Relaxed crystal structures

InPaO4 (I41/a), relaxed in r2SCAN:
{"group": "I4_1/a", "origin": 2, "cell": {"a": 5.316, "c": 10.898}, "sites": [["In", "4a", 0, 0.25, 0.125], ["Pa", "4b", 0, 0.25, 0.625], ["O", "16f", 0.2068, -0.0187, 0.2226]]}

Lu2In2Hf3O12 (P-1), relaxed in r2SCAN:
{"group": "P-1", "cell": {"a": 6.146, "b": 6.377, "c": 6.338, "alpha": 99.65, "beta": 98.97, "gamma": 99.19}, "sites": [["Hf", "1a", 0, 0, 0], ["Hf", "2i", 0.6031, 0.3235, 0.1481], ["In", "2i", 0.1378, 0.6009, 0.3194], ["Lu", "2i", 0.2995, 0.1284, 0.6106], ["O", "2i", 0.3252, 0.1055, 0.9649], ["O", "2i", 0.9291, 0.3073, 0.1073], ["O", "2i", 0.0744, 0.9293, 0.3107], ["O", "2i", 0.5691, 0.181, 0.4083], ["O", "2i", 0.4177, 0.5756, 0.1685], ["O", "2i", 0.1906, 0.4295, 0.5845]]}

InGaCm2O6 (P21/c), relaxed in r2SCAN:
{"group": "P2_1/n", "cell": {"a": 5.498, "b": 5.751, "c": 7.93, "beta": 89.72}, "sites": [["Cm", "4e", 0.9827, 0.0592, 0.2502], ["In", "2b", 0.5, 0, 0], ["Ga", "2c", 0, 0.5, 0], ["O", "4e", 0.109, 0.4614, 0.239], ["O", "4e", 0.7079, 0.3112, 0.0545], ["O", "4e", 0.686, 0.2914, 0.4407]]}

CoInCm2O6 (P21/c), relaxed in r2SCAN:
{"group": "P2_1/n", "cell": {"a": 5.447, "b": 5.684, "c": 7.832, "beta": 89.37}, "sites": [["Cm", "4e", 0.9826, 0.0594, 0.25], ["In", "2b", 0.5, 0, 0], ["Co", "2c", 0, 0.5, 0], ["O", "4e", 0.1035, 0.4663, 0.2357], ["O", "4e", 0.7122, 0.3105, 0.0516], ["O", "4e", 0.6846, 0.2856, 0.4432]]}

InAlCm2O6 (P21/c), relaxed in r2SCAN:
{"group": "P2_1/n", "cell": {"a": 5.461, "b": 5.658, "c": 7.844, "beta": 89.71}, "sites": [["Cm", "4e", 0.9849, 0.0539, 0.2502], ["In", "2b", 0.5, 0, 0], ["Al", "2c", 0, 0.5, 0], ["O", "4e", 0.1002, 0.4669, 0.2342], ["O", "4e", 0.7175, 0.3112, 0.0502], ["O", "4e", 0.6859, 0.2826, 0.4441]]}

AlCmO3 (Pnma), relaxed in r2SCAN:
{"group": "Pbnm", "cell": {"a": 5.323, "b": 5.309, "c": 7.509}, "sites": [["Cm", "4c", 0.9936, 0.0217, 0.25], ["Al", "4b", 0.5, 0, 0], ["O", "4c", 0.0648, 0.492, 0.25], ["O", "8d", 0.7302, 0.2703, 0.0347]]}
